Relaxed structures: Pm-3m BaNbO3(110) on I-42d CuAlSe2(101)

3 cells of BaNbO3(110) on 2 of CuAlSe2(101), with [1-10] along [010]; the film is strained by +0.7% and −3.5% in the plane and +1.6% along its normal. The learned potential PET-MAD placed the film on the substrate, for up to three pairs of terminations. DFT then relaxed up to 6 Å on each side of the interface, with the rest of the substrate held and the rest of the film rigid, and the same atoms of each slab alone.

The interface (20 Al, 12 Ba, 20 Cu, 12 Nb, 36 O and 40 Se atoms), relaxed in r2SCAN+rVV10:
140
Lattice="5.5753 0 0 0 12.3435 0 0 0 50.4" pbc="T T F"
Se 3.804 1.655 7.073
Se 1.016 7.827 7.073
Cu 5.459 0.36 7.858
Cu 2.671 6.532 7.858
Cu 5.234 2.908 8.41
Cu 2.446 9.079 8.41
Se 4.31 5.214 8.698
Se 1.522 11.385 8.698
Al 2.887 1.017 9.151
Al 0.099 7.189 9.151
Se 1.459 2.843 9.912
Se 4.247 9.015 9.912
Al 2.794 4.758 10.505
Al 0.006 10.93 10.505
Se 4.179 0.419 11.122
Se 1.391 6.59 11.122
Cu 0 2.277 11.74
Cu 2.787 8.448 11.74
Se 4.17 4.128 12.369
Se 1.382 10.3 12.369
Cu 0 5.986 12.991
Cu 2.788 12.158 12.991
Se 1.394 1.677 13.623
Se 4.181 7.849 13.623
Al 2.788 3.53 14.235
Al 0 9.701 14.235
Se 1.405 5.387 14.856
Se 4.193 11.559 14.856
Al 0 1.073 15.478
Al 2.788 7.245 15.478
Se 4.181 2.926 16.09
Se 1.394 9.098 16.09
Cu 0 4.789 16.722
Cu 2.788 10.961 16.722
Se 1.382 0.475 17.343
Se 4.17 6.646 17.343
Cu 2.788 2.333 17.965
Cu 0 8.504 17.965
Se 1.394 4.195 18.597
Se 4.181 10.367 18.597
Al 2.788 6.048 19.209
Al 0 12.22 19.209
Se 4.193 1.734 19.83
Se 1.405 7.906 19.83
Al 0 3.592 20.452
Al 2.788 9.763 20.452
Se 4.181 5.444 21.064
Se 1.394 11.616 21.064
Cu 2.788 1.135 21.696
Cu 0 7.307 21.696
Se 1.382 2.993 22.318
Se 4.17 9.165 22.318
Cu 2.788 4.851 22.939
Cu 0 11.023 22.939
Se 4.181 0.542 23.571
Se 1.394 6.714 23.571
Al 0 2.394 24.183
Al 2.788 8.566 24.183
Se 4.193 4.252 24.805
Se 1.405 10.424 24.805
Al 0 6.11 25.426
Al 2.788 12.282 25.426
Se 4.203 7.98 26.008
Se 1.38 1.758 26.054
Cu 5.448 9.939 26.619
Cu 2.788 3.611 26.796
Se 1.378 5.532 27.293
Se 4.173 11.828 27.358
Cu 2.834 7.359 27.88
Cu 0.233 1.209 28.19
Se 1.482 9.299 28.283
Se 4.255 2.987 28.63
Al 5.474 4.979 29.149
Al 2.777 11.09 29.188
Al 1.927 2.675 29.309
Se 4.237 6.863 29.756
Al 0.261 8.601 30.152
Se 1.426 0.456 30.305
Se 4.289 10.238 30.765
Se 1.477 4.556 30.879
O 1.156 8.586 31.669
O 4.148 0.637 32.228
O 4.133 4.659 32.252
Ba 2.919 6.82 32.864
Ba 2.896 2.648 33.153
Nb 0.003 0.605 33.328
Nb 0.03 4.714 33.31
O 0.182 2.642 33.401
O 0.097 6.723 33.383
Nb 0.196 8.862 33.355
O 0.181 10.915 33.429
Ba 2.862 10.941 33.371
O 1.649 0.625 34.7
O 1.679 4.728 34.666
O 1.522 8.767 34.74
O 4.287 8.849 34.686
O 4.464 0.592 34.906
O 4.486 4.693 34.926
Nb 2.942 0.605 36.242
Ba 0.181 2.663 36.228
O 2.954 2.662 36.239
Nb 2.951 4.727 36.214
Ba 0.168 6.76 36.199
O 2.959 6.757 36.245
Nb 2.936 8.807 36.215
O 2.937 10.893 36.23
Ba 0.157 10.886 36.272
O 1.553 0.601 37.686
O 4.337 0.598 37.688
O 1.553 4.716 37.686
O 4.337 4.712 37.688
O 1.553 8.83 37.686
O 4.337 8.827 37.688
Nb 0.16 0.599 39.167
O 0.16 2.657 39.156
Ba 2.968 2.653 39.181
Nb 0.16 4.714 39.167
O 0.16 6.771 39.156
Ba 2.968 6.767 39.181
Nb 0.16 8.828 39.167
O 0.16 10.886 39.156
Ba 2.968 10.882 39.181
O 1.644 0.599 40.506
O 1.644 4.713 40.506
O 1.644 8.828 40.506
O 4.409 0.599 40.672
O 4.409 4.714 40.672
O 4.409 8.828 40.672
Nb 2.78 0.598 42.098
O 2.942 2.657 42.059
Nb 2.78 4.713 42.098
O 2.942 6.772 42.059
Nb 2.78 8.827 42.098
O 2.942 10.886 42.059
Ba 0.101 2.654 42.251
Ba 0.101 6.769 42.251
Ba 0.101 10.883 42.251
O 1.432 0.599 43.332
O 1.432 4.713 43.332
O 1.432 8.828 43.332

The strained slab of Pm-3m BaNbO3(110) alone (12 Ba, 12 Nb and 36 O atoms), relaxed in r2SCAN+rVV10:
60
Lattice="5.5753 0 0 0 12.3435 0 0 0 25.6" pbc="T T F"
O 4.189 0.609 7.197
O 4.193 4.71 7.193
O 1.67 8.833 7.177
Ba 2.876 2.664 8.233
Ba 2.937 6.762 8.271
Ba 2.934 10.904 8.276
Nb 5.564 0.604 8.427
O 0.163 2.659 8.432
Nb 5.567 4.723 8.426
O 0.162 6.748 8.407
Nb 0.32 8.836 8.435
O 0.158 10.915 8.406
O 1.635 0.583 9.794
O 1.635 4.737 9.797
O 4.252 8.833 9.751
O 4.463 0.638 10.006
O 4.463 4.679 10.005
O 1.446 8.828 9.977
Nb 2.932 0.602 11.323
Ba 0.172 2.661 11.346
O 2.937 2.66 11.323
Nb 2.933 4.717 11.323
O 2.958 6.764 11.315
Nb 2.953 8.831 11.32
O 2.956 10.898 11.315
Ba 0.166 6.77 11.354
Ba 0.165 10.893 11.355
O 1.557 0.605 12.796
O 4.341 0.601 12.797
O 1.557 4.719 12.796
O 4.341 4.716 12.797
O 1.557 8.834 12.796
O 4.341 8.83 12.797
Nb 0.163 0.603 14.276
O 0.163 2.66 14.266
Ba 2.971 2.656 14.29
Nb 0.163 4.717 14.276
O 0.163 6.775 14.266
Ba 2.971 6.771 14.29
Nb 0.163 8.832 14.276
O 0.163 10.889 14.266
Ba 2.971 10.885 14.29
O 1.647 0.602 15.615
O 1.647 4.716 15.615
O 1.647 8.831 15.615
O 4.412 0.603 15.781
O 4.412 4.717 15.781
O 4.412 8.832 15.781
Nb 2.784 0.602 17.207
O 2.945 2.66 17.168
Nb 2.784 4.716 17.207
O 2.945 6.775 17.168
Nb 2.784 8.831 17.207
O 2.945 10.889 17.168
Ba 0.104 2.657 17.361
Ba 0.104 6.772 17.361
Ba 0.104 10.886 17.361
O 1.435 0.602 18.441
O 1.435 4.717 18.441
O 1.435 8.831 18.441

The interface (20 Al, 12 Ba, 20 Cu, 12 Nb, 36 O and 40 Se atoms), relaxed in r2SCAN+rVV10:
140
Lattice="5.5753 0 0 0 12.3435 0 0 0 50.4" pbc="T T F"
Se 4.197 5.327 6.901
Se 1.409 11.499 6.901
Se 1.351 2.928 7.862
Se 4.138 9.099 7.862
Al 2.342 0.839 8.148
Al 5.13 7.01 8.148
Al 2.795 4.652 8.649
Al 0.007 10.823 8.649
Se 4.282 0.416 9.404
Se 1.495 6.588 9.404
Cu 0.175 2.303 9.844
Cu 2.963 8.474 9.844
Se 4.17 4.068 10.557
Se 1.383 10.24 10.557
Cu 5.533 5.962 11.133
Cu 2.746 12.133 11.133
Se 1.403 1.677 11.829
Se 4.191 7.849 11.829
Al 2.788 3.53 12.425
Al 0 9.701 12.425
Se 1.405 5.387 13.047
Se 4.193 11.559 13.047
Al 0 1.073 13.669
Al 2.788 7.245 13.669
Se 4.181 2.926 14.281
Se 1.394 9.098 14.281
Cu 0 4.789 14.913
Cu 2.788 10.961 14.913
Se 1.382 0.475 15.534
Se 4.17 6.646 15.534
Cu 2.788 2.333 16.156
Cu 0 8.504 16.156
Se 1.394 4.195 16.788
Se 4.181 10.367 16.788
Al 2.788 6.048 17.4
Al 0 12.22 17.4
Se 4.193 1.734 18.021
Se 1.405 7.906 18.021
Al 0 3.592 18.643
Al 2.788 9.763 18.643
Se 4.181 5.444 19.255
Se 1.394 11.616 19.255
Cu 2.788 1.135 19.887
Cu 0 7.307 19.887
Se 1.382 2.993 20.509
Se 4.17 9.165 20.509
Cu 2.788 4.851 21.13
Cu 0 11.023 21.13
Se 4.181 0.542 21.762
Se 1.394 6.714 21.762
Al 0 2.394 22.374
Al 2.788 8.566 22.374
Se 4.193 4.252 22.996
Se 1.405 10.424 22.996
Al 0 6.11 23.617
Al 2.788 12.282 23.617
Se 1.394 1.791 24.229
Se 4.181 7.962 24.229
Cu 2.788 3.654 24.861
Cu 0 9.825 24.861
Se 1.382 5.511 25.483
Se 4.17 11.683 25.483
Cu 0.017 1.187 26.131
Cu 2.793 7.347 26.098
Se 1.427 9.247 26.65
Se 4.183 3.034 26.777
Al 2.812 11.05 27.344
Al 0.044 4.851 27.36
Se 4.275 6.759 27.881
Se 1.507 0.627 27.958
Al 0.072 8.643 28.52
Al 2.903 2.451 28.739
Se 4.257 10.537 29.193
Se 1.412 4.258 29.274
Cu 2.526 6.339 29.323
Cu 5.354 0.316 29.482
Se 1.315 8.011 30.318
Cu 0.639 2.446 30.568
Cu 2.636 9.966 30.742
Se 3.986 1.767 30.775
O 1.502 10.414 32.234
O 1.362 2.086 32.337
O 1.317 6.069 32.489
Ba 0.036 8.293 33.296
Ba 0.093 12.332 33.335
Ba 0.063 4.104 33.448
O 2.926 0.001 33.64
Nb 2.818 2.072 33.554
O 2.953 4.129 33.615
Nb 2.733 6.195 33.616
O 2.894 8.191 33.575
Nb 2.808 10.354 33.571
O 4.394 2.037 34.894
O 4.416 6.184 34.943
O 4.393 10.296 34.961
O 1.626 2.066 35.101
O 1.679 6.15 35.22
O 1.642 10.204 35.167
Nb 0.139 2.041 36.457
O 0.121 4.106 36.461
Ba 2.93 4.093 36.493
Nb 0.114 6.166 36.481
O 0.123 8.214 36.49
Ba 2.93 8.23 36.489
Nb 0.129 10.27 36.462
O 0.143 12.328 36.454
Ba 2.933 12.334 36.486
O 1.515 2.044 37.94
O 4.306 2.047 37.939
O 1.515 6.158 37.94
O 4.306 6.162 37.939
O 1.515 10.273 37.94
O 4.306 10.276 37.939
Nb 2.913 2.045 39.419
Ba 0.145 4.099 39.434
O 2.913 4.103 39.409
Nb 2.913 6.16 39.419
Ba 0.145 8.213 39.434
O 2.913 8.217 39.409
Nb 2.913 10.274 39.419
Ba 0.145 12.328 39.434
O 2.913 12.332 39.409
O 4.397 2.045 40.759
O 4.397 6.159 40.759
O 4.397 10.274 40.759
O 1.587 2.045 40.925
O 1.587 6.16 40.925
O 1.587 10.274 40.925
O 0.119 4.103 42.312
O 0.119 8.218 42.312
O 0.119 12.332 42.312
Nb 5.533 2.044 42.351
Nb 5.533 6.159 42.351
Nb 5.533 10.273 42.351
Ba 2.854 4.1 42.504
Ba 2.854 8.214 42.504
Ba 2.854 12.329 42.504
O 4.185 2.045 43.585
O 4.185 6.159 43.585
O 4.185 10.274 43.585
